Relaxed surfaces of Ir3Ni (P63/mmc)

Miller indices refer to the conventional cell with roughly a = 5.4 Å, c = 4.3 Å. A slab's termination, or an adsorbate's site, needn't be the most stable one. Unless it was free, the lattice is the bulk crystal's, which may come from another functional.

A (10-10) slab (18 Ir and 6 Ni atoms, net moment 15.4 μB), relaxed in r2SCAN:
24
Lattice="4.3298 0 0 0 5.3749 0 0 0 26.7817" pbc="T T F"
Ni 3.247 0 7.346
Ir 3.247 2.687 7.335
Ir 1.082 1.287 7.903
Ir 1.082 4.088 7.903
Ir 3.247 1.316 9.559
Ir 3.247 4.059 9.559
Ni 1.082 0 10.285
Ir 1.082 2.687 10.286
Ir 3.247 0 11.826
Ni 3.247 2.687 11.857
Ir 1.082 1.368 12.578
Ir 1.082 4.007 12.578
Ir 3.247 1.368 14.203
Ir 3.247 4.007 14.203
Ni 1.082 2.687 14.924
Ir 1.082 0 14.956
Ni 3.247 0 16.496
Ir 3.247 2.687 16.496
Ir 1.082 1.316 17.223
Ir 1.082 4.059 17.223
Ir 3.247 1.287 18.879
Ir 3.247 4.088 18.879
Ni 1.082 0 19.436
Ir 1.082 2.687 19.446

A (0001) slab (18 Ir and 6 Ni atoms, net moment 14.7 μB), relaxed in r2SCAN:
24
Lattice="5.3749 0 0 -2.6875 4.6548 0 0 0 25.1445" pbc="T T F"
Ir 1.355 0.782 7.216
Ir 4.02 0.782 7.216
Ni 0 3.103 7.208
Ir 2.687 3.09 7.216
Ir 0 1.58 9.329
Ni 2.687 1.552 9.34
Ir -1.319 3.865 9.329
Ir 1.319 3.865 9.329
Ir 1.364 0.787 11.484
Ir 4.011 0.787 11.484
Ni 0 3.103 11.5
Ir 2.687 3.08 11.484
Ni 2.687 1.552 13.644
Ir 0 1.575 13.66
Ir -1.324 3.867 13.66
Ir 1.324 3.867 13.66
Ir 1.369 0.79 15.816
Ir 4.006 0.79 15.816
Ni 0 3.103 15.804
Ir 2.687 3.074 15.816
Ir 0 1.565 17.929
Ni 2.687 1.552 17.937
Ir -1.332 3.872 17.929
Ir 1.332 3.872 17.929

A (11-20) slab (24 Ir and 8 Ni atoms, net moment 21.9 μB), relaxed in r2SCAN:
32
Lattice="4.3298 0 0 0 9.3096 0 0 0 25.1121" pbc="T T F"
Ir 3.247 0.728 7.4
Ir 1.082 8.582 7.4
Ir 1.082 1.667 8.559
Ni 3.247 3.013 8.621
Ni 1.082 6.297 8.621
Ir 3.247 7.643 8.559
Ir 1.082 3.922 9.722
Ir 3.247 5.388 9.722
Ir 3.247 0.75 9.989
Ir 1.082 8.56 9.989
Ir 3.247 3.061 11.192
Ir 1.082 6.249 11.192
Ni 1.082 1.553 11.268
Ni 3.247 7.757 11.268
Ir 1.082 3.865 12.503
Ir 3.247 5.445 12.503
Ir 3.247 0.79 12.609
Ir 1.082 8.519 12.609
Ni 3.247 3.102 13.844
Ni 1.082 6.208 13.844
Ir 1.082 1.594 13.921
Ir 3.247 7.715 13.921
Ir 1.082 3.905 15.123
Ir 3.247 5.405 15.123
Ir 3.247 0.733 15.39
Ir 1.082 8.577 15.39
Ni 1.082 1.642 16.491
Ni 3.247 7.667 16.491
Ir 3.247 2.988 16.553
Ir 1.082 6.322 16.553
Ir 1.082 3.927 17.712
Ir 3.247 5.383 17.712

A (20-21) slab (30 Ir and 10 Ni atoms, net moment 25.3 μB), relaxed in r2SCAN:
40
Lattice="5.3749 0 0 2.6875 9.8314 0 0 0 22.8832" pbc="T T F"
Ni 2.687 4.031 7.272
Ir 5.375 4.109 7.252
Ir 3.965 8.923 7.253
Ir 6.785 8.923 7.253
Ir 2.687 1.291 7.513
Ni 5.375 1.354 7.549
Ir 4.008 6.265 7.548
Ir 6.742 6.265 7.548
Ir 1.317 2.922 9.161
Ir 4.058 2.922 9.161
Ir 5.375 7.822 9.233
Ni 2.687 7.837 9.275
Ir 2.687 5.214 9.539
Ir 1.321 0.287 9.581
Ir 4.054 0.287 9.581
Ni 5.375 5.198 9.578
Ir 2.687 1.809 11.275
Ni 5.375 1.831 11.262
Ir 4.051 6.754 11.269
Ir 6.699 6.754 11.269
Ir 1.324 4.093 11.614
Ir 4.051 4.093 11.614
Ir 2.687 9.039 11.609
Ni 5.375 9.016 11.621
Ir 1.366 0.728 13.302
Ir 4.009 0.728 13.302
Ir 2.687 5.633 13.345
Ni 5.375 5.649 13.305
Ni 2.687 3.01 13.608
Ir 5.375 3.026 13.65
Ir 4.058 7.925 13.722
Ir 6.692 7.925 13.722
Ir 1.367 4.582 15.335
Ir 4.008 4.582 15.335
Ni 5.375 9.493 15.334
Ir 2.687 9.556 15.37
Ir 1.41 1.924 15.63
Ir 3.965 1.924 15.63
Ir 5.375 6.738 15.631
Ni 2.687 6.816 15.611

A (30-31) slab (48 Ir and 16 Ni atoms, net moment 40.8 μB), relaxed in r2SCAN:
64
Lattice="5.3749 0 0 2.6875 13.7982 0 0 0 25.3208" pbc="T T F"
Ir 2.687 1.886 7.304
Ni 5.375 1.916 7.326
Ir 3.967 13.46 7.287
Ir 6.783 13.46 7.287
Ni 2.687 8.651 8.026
Ir 5.375 8.72 7.993
Ir 4.007 10.883 7.967
Ir 6.743 10.883 7.967
Ir 1.29 3.807 8.553
Ir 4.084 3.807 8.553
Ir 2.687 6.021 8.664
Ni 5.375 6.057 8.689
Ir 1.32 1.207 9.417
Ir 4.055 1.207 9.417
Ni 2.687 12.702 9.424
Ir 5.375 12.672 9.393
Ir 4.059 7.846 10.06
Ir 6.691 7.846 10.06
Ni 5.375 10.14 10.147
Ir 2.687 10.16 10.099
Ir 2.687 3.004 10.813
Ni 5.375 3.017 10.809
Ir 1.318 5.307 10.847
Ir 4.057 5.307 10.847
Ir 5.375 0.453 11.547
Ni 2.687 0.445 11.577
Ir 4.053 11.942 11.555
Ir 6.697 11.942 11.555
Ir 2.687 7.074 12.325
Ni 5.375 7.074 12.314
Ir 4.053 9.356 12.333
Ir 6.696 9.356 12.333
Ir 1.366 2.237 12.988
Ir 4.009 2.237 12.988
Ni 2.687 4.519 13.007
Ir 5.375 4.519 12.996
Ni 5.375 11.148 13.744
Ir 2.687 11.14 13.774
Ir 4.053 13.449 13.766
Ir 6.697 13.449 13.766
Ir 1.369 6.286 14.474
Ir 4.005 6.286 14.474
Ni 2.687 8.576 14.512
Ir 5.375 8.588 14.508
Ir 5.375 1.433 15.222
Ni 2.687 1.453 15.174
Ir 1.372 3.747 15.261
Ir 4.003 3.747 15.261
Ir 4.008 10.385 15.904
Ir 6.742 10.385 15.904
Ni 2.687 12.689 15.896
Ir 5.375 12.72 15.928
Ni 2.687 5.536 16.632
Ir 5.375 5.572 16.656
Ir 3.978 7.786 16.768
Ir 6.772 7.786 16.768
Ir 2.687 2.873 17.327
Ni 5.375 2.942 17.295
Ir 1.32 0.71 17.354
Ir 4.055 0.71 17.354
Ni 2.687 9.677 17.995
Ir 5.375 9.707 18.017
Ir 3.967 11.931 18.034
Ir 6.783 11.931 18.034
